Relaxed surfaces of Ta2Mo3Si (P63/mmc)

Miller indices refer to the conventional cell with roughly a = 5.1 Å, c = 8.4 Å. A slab's termination, or an adsorbate's site, needn't be the most stable one. Unless it was free, the lattice is the bulk crystal's, which may come from another functional.

A (10-10) slab (36 Mo, 12 Si and 24 Ta atoms), relaxed in r2SCAN+rVV10:
72
Lattice="8.3683 0 0 0 10.3266 0 0 0 28.3146" pbc="T T F"
Si 4.1 0 7.894
Si 0.084 5.164 7.894
Mo 6.31 1.267 8.277
Mo 6.238 3.902 8.282
Mo 6.242 6.431 8.277
Mo 6.314 9.066 8.282
Mo 2.347 5.158 8.841
Mo 1.837 10.321 8.841
Ta 3.662 2.431 9.126
Ta 0.518 2.731 9.128
Ta 0.522 7.594 9.126
Ta 3.666 7.894 9.128
Ta 7.825 0.003 10.448
Mo 6.274 2.582 10.369
Ta 4.727 5.167 10.448
Mo 6.278 7.745 10.369
Ta 7.853 5.162 10.548
Ta 4.699 10.325 10.548
Mo 2.063 1.26 11.125
Mo 2.119 3.907 11.126
Mo 2.122 6.423 11.125
Mo 2.065 9.07 11.126
Si 0.003 2.596 11.927
Si 4.174 2.57 11.922
Si 0.011 7.733 11.922
Si 4.181 7.759 11.927
Mo 6.27 1.266 12.686
Mo 6.269 3.897 12.689
Mo 6.282 6.429 12.686
Mo 6.284 9.06 12.689
Ta 0.541 0.003 13.374
Mo 2.09 2.58 13.448
Ta 0.552 5.16 13.414
Ta 3.643 5.166 13.374
Mo 2.094 7.744 13.448
Ta 3.632 10.323 13.414
Mo 6.274 0.001 14.867
Ta 4.725 2.579 14.941
Ta 7.816 2.585 14.901
Mo 6.278 5.165 14.867
Ta 4.736 7.749 14.901
Ta 7.827 7.742 14.941
Mo 2.086 1.316 15.628
Mo 2.1 3.848 15.626
Mo 2.098 6.479 15.628
Mo 2.085 9.011 15.626
Si 8.358 0.012 16.393
Si 8.365 5.149 16.388
Si 4.195 5.175 16.393
Si 4.187 10.313 16.388
Mo 6.247 1.322 17.189
Mo 6.249 3.838 17.188
Mo 6.306 6.485 17.189
Mo 6.303 9.002 17.188
Ta 0.515 2.583 17.767
Ta 3.669 7.746 17.767
Mo 2.09 0 17.945
Ta 3.641 2.578 17.866
Mo 2.094 5.163 17.945
Ta 0.543 7.742 17.866
Ta 7.846 0.151 19.188
Ta 7.85 5.014 19.186
Ta 4.706 5.314 19.188
Ta 4.702 10.177 19.186
Mo 6.021 2.587 19.473
Mo 6.532 7.75 19.473
Mo 2.126 1.314 20.037
Mo 2.13 3.843 20.033
Mo 2.058 6.478 20.037
Mo 2.054 9.006 20.033
Si 8.284 2.581 20.42
Si 4.268 7.745 20.42

A (10-10) slab (18 Mo, 6 Si and 12 Ta atoms), relaxed in r2SCAN+rVV10 with the first 12 atoms held:
36
Lattice="5.1633 0 0 0 8.3683 0 0 0 27.5529" pbc="T T F"
Si 2.582 0 11.922
Si 2.582 4.184 11.922
Mo 1.262 6.276 12.683
Mo 3.901 6.276 12.683
Ta 0 0.538 13.412
Mo 2.582 2.092 13.445
Ta 0 3.646 13.412
Ta 2.582 4.722 14.903
Mo 0 6.276 14.87
Ta 2.582 7.83 14.903
Mo 1.319 2.092 15.631
Mo 3.844 2.092 15.631
Si 0 4.198 7.765
Si 0 8.355 7.765
Mo 1.324 6.276 8.189
Mo 3.839 6.276 8.189
Mo 0 2.092 8.866
Ta 2.582 0.486 9.069
Ta 2.582 3.698 9.069
Mo 2.582 6.276 10.392
Ta 0 4.726 10.497
Ta 0 7.826 10.497
Mo 1.257 2.092 11.126
Mo 3.906 2.092 11.126
Si 0 0 16.393
Si 0 4.184 16.393
Mo 1.331 6.276 17.164
Mo 3.832 6.276 17.164
Ta 2.582 0.51 17.861
Mo 0 2.092 17.943
Ta 2.582 3.674 17.861
Ta 0 4.748 19.136
Ta 0 7.804 19.136
Mo 2.582 6.276 19.45
Mo 1.384 2.092 19.932
Mo 3.779 2.092 19.932

A (11-20) slab (24 Mo, 8 Si and 16 Ta atoms), relaxed in r2SCAN+rVV10:
48
Lattice="8.3683 0 0 0 8.9431 0 0 0 25.1694" pbc="T T F"
Mo 2.092 4.106 7.624
Mo 6.276 4.837 7.624
Mo 2.092 1.569 8.714
Mo 6.276 7.374 8.714
Si 0 0 8.803
Si 4.184 0 8.803
Ta 4.723 3.039 8.942
Ta 7.83 3.039 8.942
Ta 0.538 5.904 8.942
Ta 3.646 5.904 8.942
Mo 6.276 0.788 9.88
Mo 2.092 8.155 9.88
Mo 2.092 3.686 9.994
Mo 6.276 5.257 9.994
Ta 0.531 1.489 11.27
Ta 3.653 1.489 11.27
Mo 6.276 2.934 11.338
Si 0 4.472 11.337
Si 4.184 4.472 11.337
Mo 2.092 6.009 11.338
Ta 4.715 7.454 11.27
Ta 7.837 7.454 11.27
Mo 6.276 0.726 12.485
Mo 2.092 8.217 12.485
Mo 2.092 3.745 12.684
Mo 6.276 5.198 12.684
Si 0 0 13.832
Si 4.184 0 13.832
Mo 2.092 1.537 13.832
Mo 6.276 7.406 13.832
Ta 4.715 2.982 13.899
Ta 7.837 2.982 13.899
Ta 0.531 5.961 13.899
Ta 3.653 5.961 13.899
Mo 6.276 0.785 15.176
Mo 2.092 8.158 15.176
Mo 2.092 3.684 15.29
Mo 6.276 5.259 15.29
Ta 0.538 1.433 16.228
Ta 3.646 1.433 16.228
Ta 4.723 7.51 16.228
Ta 7.83 7.51 16.228
Si 0 4.472 16.366
Si 4.184 4.472 16.366
Mo 6.276 2.903 16.456
Mo 2.092 6.04 16.456
Mo 6.276 0.365 17.546
Mo 2.092 8.578 17.546

A (10-11) slab (18 Mo, 6 Si and 12 Ta atoms), relaxed in r2SCAN+rVV10 with the first 12 atoms held:
36
Lattice="5.1633 0 0 2.5816 9.488 0 0 0 26.0742" pbc="T T F"
Ta 5.163 0.406 11.394
Mo 1.262 3.069 11.99
Mo 3.901 3.069 11.99
Si 2.582 5.273 12.305
Mo 3.901 7.477 12.619
Mo 6.426 7.477 12.619
Ta 2.582 0.652 13.215
Mo 5.163 2.039 13.919
Ta 5.163 5.045 13.873
Si 2.582 8.964 14.276
Mo 2.582 6.4 14.634
Ta 2.582 3.394 14.68
Ta 2.582 2.419 7.868
Mo 3.893 5.061 8.072
Mo 6.433 5.061 8.072
Si 5.163 7.26 8.461
Mo 1.244 0.095 8.661
Mo 3.92 0.095 8.661
Ta 5.163 2.697 9.355
Ta 2.582 7.163 9.778
Mo 2.582 4.134 9.964
Si 2.582 1.54 10.371
Ta 5.163 5.52 10.743
Mo 5.163 8.492 10.679
Ta 5.163 7.848 15.27
Mo 1.317 0.966 15.915
Mo 3.846 0.966 15.915
Si 5.163 3.224 16.181
Mo 3.85 5.421 16.639
Mo 6.476 5.421 16.639
Ta 2.582 8.081 17.011
Ta 2.582 2.969 17.615
Si 5.163 7.226 17.942
Mo 2.582 0.18 18.058
Ta 5.163 1.497 18.327
Mo 5.163 4.023 18.553

A (11-21) slab (30 Mo, 10 Si and 20 Ta atoms), relaxed in r2SCAN+rVV10 with the first 21 atoms held:
60
Lattice="8.9431 0 0 4.4715 8.7575 0 0 0 27.2073" pbc="T T F"
Ta 2.981 1.962 11.581
Si 8.943 2.476 11.74
Ta 5.962 2.99 11.898
Mo 5.233 0.105 12.329
Mo 0.762 0.088 12.384
Mo 10.467 4.475 12.357
Ta 5.962 5.96 12.815
Si 8.943 6.474 12.973
Ta 11.924 6.988 13.132
Mo 3.71 4.103 13.563
Mo 8.181 4.086 13.617
Mo 7.42 8.473 13.59
Ta 7.453 1.201 14.048
Si 4.472 1.715 14.207
Ta 1.491 2.229 14.365
Mo 5.995 3.714 14.823
Mo 5.233 8.101 14.796
Mo 9.705 8.084 14.851
Ta 10.434 5.199 15.282
Si 4.472 5.713 15.44
Ta 7.453 6.227 15.599
Mo 9.353 2.015 7.711
Ta 6.104 7.476 8.295
Si 8.857 7.818 8.257
Ta 11.947 8.493 8.509
Mo 2.926 1.214 8.587
Mo 8.451 5.398 8.643
Mo 3.453 5.669 8.731
Ta 7.486 2.698 9.344
Si 4.433 3.181 9.323
Ta 10.435 3.673 9.548
Mo 0.797 0.849 9.821
Mo 5.214 0.841 9.811
Mo 5.995 5.216 9.753
Ta 10.473 6.714 10.335
Si 4.493 7.209 10.539
Ta 7.457 7.72 10.724
Mo 8.178 4.877 11.043
Mo 3.719 4.853 11.132
Mo 7.423 0.47 11.152
Mo 8.202 3.35 16.032
Mo 11.883 7.732 16.035
Mo 3.705 3.316 16.116
Ta 3.003 0.457 16.471
Si 8.946 0.988 16.653
Ta 5.962 1.487 16.807
Mo 1.539 2.982 17.399
Mo 5.233 7.324 17.368
Mo 9.701 7.341 17.365
Ta 5.961 4.463 17.685
Ta 2.985 5.482 17.833
Si 8.922 5.007 17.859
Mo 8.132 2.566 18.578
Mo 3.768 2.726 18.611
Mo 7.384 6.946 18.554
Ta 11.9 8.527 18.704
Ta 1.593 0.661 18.904
Si 4.411 0.303 18.989
Mo 6.012 2.297 19.519
Mo 4.886 6.138 19.47

A (11-22) slab (30 Mo, 10 Si and 20 Ta atoms), relaxed in r2SCAN+rVV10:
60
Lattice="8.9431 0 0 0 9.833 0 0 0 25.8854" pbc="T T F"
Mo 1.572 5.205 7.657
Mo 8.28 4.537 8.472
Mo 3.686 4.615 8.483
Mo 4.921 9.39 8.54
Ta 7.414 1.653 8.58
Si 4.553 2.018 8.63
Ta 6.014 6.584 8.576
Si 8.909 6.996 8.625
Mo 0.996 9.64 8.62
Ta 1.453 2.614 9.026
Ta 2.913 7.345 8.993
Mo 6.02 3.955 9.539
Mo 7.406 8.916 9.502
Ta 2.948 0.377 10.439
Ta 1.482 5.295 10.502
Si 8.907 0.841 10.741
Mo 8.171 3.333 10.727
Si 4.483 5.728 10.732
Mo 0.753 8.222 10.738
Mo 5.221 8.239 10.676
Mo 3.729 3.263 10.752
Ta 5.989 1.298 11.049
Ta 7.445 6.222 11.044
Mo 1.521 2.618 11.876
Mo 2.956 7.538 11.864
Ta 5.951 3.963 12.645
Ta 7.459 8.882 12.622
Mo 3.716 1.973 12.915
Si 0 4.411 12.943
Mo 0.759 6.89 12.907
Si 4.472 9.327 12.943
Mo 8.185 1.931 12.978
Mo 5.227 6.848 12.971
Ta 2.992 4.858 13.241
Ta 1.484 9.772 13.264
Mo 5.987 1.283 14.022
Mo 7.422 6.203 14.01
Ta 1.498 2.599 14.842
Ta 2.954 7.523 14.836
Mo 8.19 0.599 15.147
Mo 5.214 5.558 15.134
Si 0.036 7.98 15.144
Mo 3.722 0.582 15.21
Si 4.46 3.093 15.153
Mo 0.772 5.488 15.158
Ta 7.461 3.526 15.384
Ta 5.995 8.444 15.446
Mo 2.923 4.866 16.346
Mo 1.537 9.738 16.383
Ta 6.03 1.476 16.892
Ta 7.49 6.207 16.86
Si 0.035 1.825 17.26
Ta 2.929 2.237 17.31
Si 4.39 6.803 17.256
Ta 1.529 7.168 17.306
Mo 7.948 9.014 17.265
Mo 4.022 9.264 17.346
Mo 5.257 4.206 17.403
Mo 0.663 4.284 17.414
Mo 7.371 3.616 18.228

A (0001) slab (24 Mo, 8 Si and 16 Ta atoms), relaxed in r2SCAN+rVV10:
48
Lattice="5.1633 0 0 0 8.9431 0 0 0 31.6366" pbc="T T F"
Si 0 8.897 7.499
Ta 2.582 1.308 8.217
Ta 0 6.175 8.218
Mo 0 1.575 9.504
Mo 1.274 3.737 9.472
Mo 3.889 3.737 9.472
Mo 2.582 5.923 9.521
Mo 1.327 8.147 9.586
Mo 3.837 8.147 9.586
Ta 2.582 1.495 11.103
Ta 0 5.949 11.114
Si 0 0.034 11.629
Si 2.582 4.45 11.605
Ta 0 3.002 12.15
Ta 2.582 7.43 12.174
Mo 1.324 0.764 13.725
Mo 3.84 0.764 13.725
Mo 2.582 2.946 13.719
Mo 1.261 5.229 13.725
Mo 3.902 5.229 13.725
Mo 0 7.412 13.731
Ta 0 2.973 15.278
Ta 2.582 7.456 15.28
Si 0 0.001 15.816
Si 2.582 4.47 15.821
Ta 2.582 1.498 16.359
Ta 0 5.958 16.357
Mo 0 1.525 17.917
Mo 1.258 3.707 17.912
Mo 3.905 3.707 17.912
Mo 2.582 6.003 17.906
Mo 1.32 8.185 17.911
Mo 3.843 8.185 17.911
Ta 2.582 1.47 19.487
Ta 0 5.985 19.462
Si 0 0.021 20.031
Si 2.582 4.438 20.007
Ta 0 2.977 20.533
Ta 2.582 7.466 20.522
Mo 2.582 2.897 22.133
Mo 1.255 5.267 22.051
Mo 3.908 5.267 22.051
Mo 0 7.492 22.116
Mo 1.308 0.734 22.164
Mo 3.856 0.734 22.164
Ta 0 3.164 23.42
Ta 2.582 7.239 23.419
Si 2.582 4.517 24.138

A (10-12) slab (48 Mo, 16 Si and 32 Ta atoms), relaxed in r2SCAN+rVV10:
96
Lattice="10.3266 0 0 0 12.2477 0 0 0 27.1208" pbc="T T F"
Si 2.575 5.363 7.679
Si 0.017 11.925 7.675
Mo 2.773 8.87 8.013
Mo 7.734 8.927 8.039
Mo 1.331 1.899 8.434
Mo 8.993 1.907 8.418
Ta 0.12 4.535 8.394
Ta 5.009 4.489 8.415
Mo 6.595 1.982 8.534
Mo 3.751 1.932 8.556
Ta 2.48 11.358 8.998
Ta 7.865 11.384 9.015
Mo 3.883 6.988 9.345
Ta 5.178 9.624 9.255
Ta 10.322 9.646 9.259
Mo 1.252 6.978 9.365
Mo 6.456 6.955 9.389
Mo 9.028 6.981 9.368
Mo 5.158 0.254 9.879
Ta 7.727 4.224 9.888
Ta 2.587 4.15 10.045
Mo 0.004 0.342 10.091
Si 5.16 2.771 10.539
Si 10.32 2.842 10.494
Si 2.586 8.915 10.501
Si 7.739 8.928 10.511
Mo 5.154 5.396 10.955
Mo 10.318 5.409 10.958
Ta 7.705 1.412 11.139
Ta 2.607 1.364 11.167
Mo 3.904 10.97 11.515
Mo 6.419 10.981 11.518
Mo 1.268 10.937 11.55
Mo 9.054 10.952 11.559
Ta 5.158 8.244 11.895
Ta 10.32 8.255 11.906
Ta 7.74 6.447 12.096
Ta 2.577 6.45 12.099
Mo 1.297 3.731 12.581
Mo 3.856 3.732 12.587
Mo 6.473 3.741 12.558
Mo 9.001 3.741 12.55
Ta 5.156 1.046 12.921
Ta 10.321 1.055 12.949
Mo 2.589 9.282 13.074
Mo 7.727 9.295 13.063
Si 5.154 5.721 13.555
Si 10.318 5.714 13.566
Si 2.573 11.835 13.56
Si 7.737 11.848 13.56
Mo 7.753 2.153 14.047
Mo 2.564 2.14 14.057
Ta 5.158 10.38 14.172
Ta 10.319 10.39 14.199
Mo 6.461 7.704 14.539
Mo 9.02 7.703 14.533
Mo 1.31 7.694 14.562
Mo 3.837 7.694 14.571
Ta 2.577 4.989 15.024
Ta 7.741 4.985 15.022
Ta 5.156 3.181 15.215
Ta 10.321 3.191 15.226
Mo 1.255 0.454 15.602
Mo 3.89 0.483 15.561
Mo 6.432 0.498 15.571
Mo 9.067 0.465 15.606
Ta 2.541 10.023 15.981
Ta 7.77 10.071 15.953
Mo 5.155 6.026 16.163
Mo 10.318 6.039 16.166
Si 2.576 2.508 16.61
Si 7.749 2.521 16.62
Si 5.157 8.593 16.626
Si 10.323 8.664 16.581
Mo 5.167 11.094 17.03
Ta 7.75 7.285 17.076
Ta 2.564 7.211 17.233
Mo 10.321 11.181 17.242
Mo 1.292 4.48 17.732
Mo 9.047 4.447 17.776
Mo 3.865 4.454 17.752
Mo 6.415 4.457 17.756
Ta 0.015 1.811 17.866
Ta 5.159 1.789 17.862
Ta 2.701 0.051 18.106
Ta 7.643 0.077 18.123
Mo 1.432 9.453 18.586
Mo 8.914 9.504 18.564
Ta 5.284 6.901 18.726
Ta 10.172 6.947 18.706
Mo 3.829 9.528 18.703
Mo 6.495 9.536 18.686
Mo 2.571 2.508 19.082
Mo 7.937 2.566 19.107
Si 7.739 6.073 19.442
Si 5.181 11.758 19.446

A (21-30) slab (42 Mo, 14 Si and 28 Ta atoms), relaxed in r2SCAN+rVV10:
84
Lattice="8.3683 0 0 0 13.6608 0 0 0 26.1672" pbc="T T F"
Mo 6.276 5.218 7.725
Mo 2.092 4.644 7.867
Mo 2.092 11.268 7.853
Ta 4.653 12.513 7.87
Ta 7.9 12.513 7.87
Si 0.009 9.671 8.112
Si 4.175 9.671 8.112
Mo 6.276 1.919 8.26
Mo 6.276 8.214 8.332
Mo 2.092 13.517 8.47
Ta 0.525 6.835 8.802
Ta 3.659 6.835 8.802
Mo 6.276 10.704 9.034
Mo 2.092 2.529 9.268
Ta 4.691 3.902 9.299
Ta 7.861 3.902 9.299
Mo 2.092 9.191 9.396
Si 0.001 1 9.601
Si 4.183 1 9.601
Mo 6.276 6.337 9.875
Mo 6.276 13.16 9.956
Mo 2.092 4.874 10.271
Ta 0.544 11.667 10.323
Ta 3.641 11.667 10.323
Mo 6.276 1.977 10.82
Ta 4.733 8.787 10.86
Ta 7.82 8.787 10.86
Mo 2.092 0.501 11.07
Mo 2.092 7.36 11.155
Si 4.201 5.867 11.418
Si 8.352 5.867 11.418
Mo 6.276 11.213 11.622
Mo 6.276 4.38 11.742
Mo 2.092 9.73 11.94
Ta 0.536 2.914 11.954
Ta 3.648 2.914 11.954
Ta 4.721 13.644 12.476
Ta 7.831 13.644 12.476
Mo 6.276 6.864 12.598
Mo 2.092 12.231 12.771
Mo 2.092 5.376 12.867
Si 0 10.733 13.084
Si 4.184 10.733 13.084
Mo 6.276 2.43 13.301
Mo 6.276 9.236 13.396
Mo 2.092 0.942 13.569
Ta 0.537 7.823 13.691
Ta 3.647 7.823 13.691
Ta 4.72 4.893 14.213
Ta 7.833 4.893 14.213
Mo 6.276 11.737 14.227
Mo 2.092 3.426 14.426
Mo 2.092 10.254 14.545
Si 0.017 1.939 14.749
Si 4.168 1.939 14.749
Mo 6.276 0.446 15.012
Mo 6.276 7.305 15.097
Mo 2.092 5.829 15.347
Ta 0.548 12.68 15.307
Ta 3.636 12.68 15.307
Ta 4.728 9.8 15.845
Ta 7.825 9.8 15.845
Mo 6.276 2.932 15.896
Mo 2.092 8.307 16.211
Mo 2.092 1.47 16.293
Si 4.185 6.806 16.567
Si 8.367 6.806 16.567
Mo 6.276 12.276 16.772
Ta 0.507 3.904 16.868
Ta 3.677 3.904 16.868
Mo 6.276 5.277 16.899
Mo 2.092 10.763 17.133
Ta 4.709 0.971 17.365
Ta 7.843 0.971 17.365
Mo 6.276 7.95 17.697
Mo 2.092 13.253 17.836
Mo 2.092 5.888 17.908
Si 4.193 11.796 18.055
Si 8.359 11.796 18.055
Mo 6.276 3.162 18.301
Ta 0.468 8.954 18.298
Ta 3.716 8.954 18.298
Mo 6.276 10.199 18.314
Mo 2.092 2.589 18.442

A (20-21) slab (30 Mo, 10 Si and 20 Ta atoms), relaxed in r2SCAN+rVV10 with the first 20 atoms held:
60
Lattice="5.1633 0 0 2.5816 17.3236 0 0 0 25.2012" pbc="T T F"
Si 5.163 16.169 10.69
Mo 2.582 5.303 10.838
Ta 2.582 11.223 10.911
Mo 3.844 13.952 10.886
Mo 6.483 13.952 10.886
Ta 5.163 6.796 11.271
Si 2.582 2.888 11.77
Ta 2.582 16.304 12.269
Ta 5.163 11.877 12.629
Mo 2.582 0.474 12.702
Mo 3.901 9.148 12.654
Mo 6.426 9.148 12.654
Si 2.582 6.931 12.85
Mo 1.262 4.713 13.046
Mo 3.901 4.713 13.046
Mo 2.582 13.387 12.998
Ta 5.163 1.984 13.071
Ta 5.163 14.88 13.431
Si 2.582 10.973 13.93
Ta 5.163 7.065 14.429
Si 5.163 3.795 7.826
Mo 5.163 1.398 8.217
Ta 2.582 0.015 8.254
Mo 3.755 10.301 8.389
Mo 6.571 10.301 8.389
Si 5.163 8.028 8.644
Ta 2.582 12.932 8.603
Mo 5.163 14.631 8.611
Mo 1.293 5.813 8.737
Mo 3.87 5.813 8.737
Ta 2.582 3.081 8.887
Ta 2.582 16.016 9.232
Si 5.163 12.165 9.536
Ta 2.582 8.196 9.995
Mo 1.261 1.057 10.494
Mo 3.902 1.057 10.494
Ta 5.163 3.751 10.546
Mo 5.163 9.735 10.535
Ta 2.582 2.652 14.724
Mo 3.888 17.242 14.815
Mo 6.438 17.242 14.815
Mo 2.582 8.561 14.895
Si 2.582 15.032 14.994
Mo 5.163 4.143 15.165
Ta 5.163 10.1 15.217
Mo 3.911 12.809 15.187
Mo 6.415 12.809 15.187
Ta 2.582 5.68 15.677
Si 5.163 1.705 16.164
Ta 5.163 15.186 16.456
Ta 2.582 10.834 16.701
Si 5.163 5.906 17.009
Mo 1.247 8.176 16.956
Mo 3.916 8.176 16.956
Ta 2.582 0.93 17.084
Mo 2.582 16.525 17.102
Mo 1.416 3.59 17.294
Mo 3.747 3.59 17.294
Mo 5.163 12.115 17.369
Ta 2.582 13.781 17.401

A (20-23) slab (36 Mo, 12 Si and 24 Ta atoms), relaxed in r2SCAN+rVV10 with the first 31 atoms held:
72
Lattice="5.1633 0 0 2.5816 21.4491 0 0 0 25.2477" pbc="T T F"
Mo 1.319 8.639 10.781
Mo 3.844 8.639 10.781
Mo 5.163 19.332 10.819
Si 2.582 0.468 10.939
Mo 2.582 3.054 11.059
Mo 3.901 13.747 11.097
Mo 6.426 13.747 11.097
Ta 2.582 6.017 11.566
Si 2.582 15.856 11.811
Ta 2.582 20.566 11.766
Ta 2.582 11.146 11.857
Ta 5.163 4.246 12.057
Mo 3.901 17.965 12.525
Mo 6.426 17.965 12.525
Mo 5.163 7.209 12.564
Si 5.163 9.795 12.684
Mo 1.262 1.624 12.842
Mo 3.901 1.624 12.842
Mo 5.163 12.38 12.803
Ta 5.163 15.343 13.311
Ta 2.582 8.443 13.51
Si 2.582 3.733 13.556
Ta 5.163 20.473 13.602
Ta 2.582 13.572 13.801
Mo 1.262 5.842 14.27
Mo 3.901 5.842 14.27
Mo 2.582 16.536 14.309
Si 2.582 19.121 14.428
Mo 5.163 0.257 14.548
Mo 1.319 10.951 14.586
Mo 3.844 10.951 14.586
Mo 5.163 6.074 7.648
Mo 3.949 16.424 7.73
Mo 6.377 16.424 7.73
Si 5.163 1.474 7.753
Ta 5.163 8.504 8.345
Si 5.163 18.57 8.436
Ta 2.582 1.799 8.534
Ta 5.163 13.877 8.621
Ta 2.582 6.926 8.759
Mo 2.582 9.893 8.891
Mo 3.824 20.812 8.974
Mo 6.503 20.812 8.974
Mo 1.305 4.309 9.229
Mo 3.858 4.309 9.229
Si 2.582 12.388 9.253
Mo 2.582 15.1 9.263
Ta 2.582 18.196 9.67
Si 5.163 6.4 10.131
Ta 5.163 11.188 10.078
Ta 5.163 1.733 10.321
Ta 5.163 16.407 10.331
Ta 5.163 3.182 15.031
Si 5.163 13.16 15.233
Ta 5.163 17.839 15.201
Ta 5.163 8.401 15.286
Ta 2.582 1.422 15.654
Mo 2.582 4.492 16.105
Si 2.582 7.194 16.116
Mo 3.852 15.223 16.11
Mo 6.475 15.223 16.11
Mo 3.93 20.257 16.342
Mo 6.397 20.257 16.342
Mo 2.582 9.677 16.479
Ta 2.582 12.627 16.622
Ta 5.163 5.713 16.75
Ta 2.582 17.772 16.716
Si 5.163 1.035 16.943
Ta 5.163 11.049 17.009
Mo 1.206 3.183 17.639
Mo 3.957 3.183 17.639
Mo 5.163 13.498 17.705

A (10-13) slab (30 Mo, 10 Si and 20 Ta atoms), relaxed in r2SCAN+rVV10 with the first 24 atoms held:
60
Lattice="5.1633 0 0 2.5816 15.8108 0 0 0 26.0974" pbc="T T F"
Mo 2.582 12.837 11.118
Si 2.582 0.635 11.333
Mo 5.163 4.244 11.547
Ta 2.582 8.193 12.183
Mo 3.901 10.899 12.327
Mo 6.426 10.899 12.327
Si 5.163 6.644 12.516
Ta 5.163 13.632 12.454
Ta 2.582 15.466 12.578
Mo 1.262 2.389 12.704
Mo 3.901 2.389 12.704
Ta 2.582 5.094 12.849
Mo 5.163 9.044 13.485
Si 2.582 12.652 13.699
Mo 2.582 0.45 13.914
Ta 5.163 4.399 14.55
Mo 1.319 7.105 14.694
Mo 3.844 7.105 14.694
Ta 2.582 9.838 14.821
Si 2.582 2.85 14.883
Ta 5.163 11.672 14.945
Mo 3.901 14.406 15.071
Mo 6.426 14.406 15.071
Ta 5.163 1.301 15.215
Mo 1.269 2.675 7.588
Mo 3.895 2.675 7.588
Ta 2.582 15.775 7.728
Si 5.163 13.927 7.838
Ta 2.582 5.229 8.032
Ta 5.163 7.17 8.032
Mo 3.993 9.972 8.005
Mo 6.333 9.972 8.005
Ta 2.582 12.613 8.376
Mo 2.582 0.784 8.695
Si 5.163 4.464 8.883
Mo 2.582 8.034 9.045
Ta 5.163 11.924 9.819
Mo 3.852 14.698 9.996
Mo 6.474 14.698 9.996
Ta 5.163 1.681 10.079
Si 2.582 10.385 10.127
Ta 2.582 3.411 10.242
Mo 1.319 6.179 10.365
Mo 3.845 6.179 10.365
Ta 5.163 8.893 10.502
Mo 2.582 5.236 15.808
Si 5.163 8.935 16.029
Mo 2.582 12.473 16.363
Ta 2.582 0.694 16.823
Mo 1.275 3.375 17.125
Mo 3.889 3.375 17.125
Ta 5.163 6.194 17.082
Ta 2.582 8.011 17.153
Ta 5.163 13.4 17.341
Si 2.582 14.973 17.258
Mo 3.856 10.603 17.484
Mo 6.47 10.603 17.484
Mo 5.163 1.482 18.118
Si 2.582 5.53 18.26
Mo 5.163 8.596 18.477

A (11-23) slab (36 Mo, 12 Si and 24 Ta atoms), relaxed in r2SCAN+rVV10 with the first 26 atoms held:
72
Lattice="8.9431 0 0 4.4715 11.4023 0 0 0 25.9029" pbc="T T F"
Si 4.472 7.895 10.874
Ta 7.453 8.29 11.239
Mo 10.467 4.606 11.348
Mo 5.233 10.327 11.327
Mo 9.705 10.288 11.369
Ta 7.453 0.923 11.456
Si 4.472 1.317 11.821
Ta 1.491 1.712 12.187
Mo 3.71 3.749 12.274
Mo 8.181 3.71 12.316
Mo 11.891 9.431 12.295
Ta 5.962 5.747 12.404
Si 8.943 6.142 12.769
Ta 2.981 6.536 13.134
Mo 5.995 2.853 13.242
Mo 9.705 8.573 13.222
Mo 5.233 8.534 13.263
Ta 7.453 10.571 13.351
Si 4.472 10.966 13.716
Ta 10.434 11.361 14.081
Mo 3.71 1.956 14.211
Mo 8.181 1.995 14.169
Mo 7.42 7.677 14.19
Ta 10.434 3.993 14.298
Si 4.472 4.388 14.664
Ta 7.453 4.783 15.029
Mo 4.884 2.27 7.623
Mo 1.058 2.521 7.69
Ta 3 0.328 7.753
Mo 10.502 7.987 7.78
Ta 7.378 4.221 8.015
Si 4.497 4.661 8.103
Mo 7.431 1.529 8.402
Mo 8.242 7.17 8.423
Mo 3.673 7.243 8.45
Ta 10.376 5.135 8.574
Ta 6.006 9.204 8.893
Si 8.85 9.583 9.001
Mo 0.738 0.627 9.357
Mo 5.279 0.652 9.389
Mo 6.012 6.363 9.351
Ta 11.88 9.918 9.441
Ta 2.978 2.702 9.596
Si 8.912 3.016 9.945
Ta 5.971 3.426 10.325
Mo 3.728 5.479 10.415
Mo 8.163 5.513 10.373
Mo 7.417 11.2 10.449
Ta 10.419 7.505 10.525
Mo 1.508 1.09 15.076
Mo 5.212 6.798 15.127
Mo 9.724 6.747 15.157
Ta 11.919 8.852 15.24
Si 9.023 9.199 15.623
Mo 3.736 0.187 15.987
Ta 5.976 9.552 15.991
Mo 8.159 0.224 16.161
Ta 5.955 2.292 16.178
Mo 2.928 5.922 16.198
Si 9.036 2.721 16.535
Ta 2.973 3.042 16.692
Ta 7.533 7.145 16.977
Mo 5.27 5.059 17.097
Mo 9.651 5.116 17.135
Mo 10.46 10.812 17.165
Si 4.46 7.604 17.451
Ta 10.478 8.026 17.566
Ta 1.62 0.603 17.754
Mo 7.387 4.323 17.758
Mo 8.078 9.921 17.907
Mo 4.019 9.984 17.899
Si 4.269 1.202 18.219
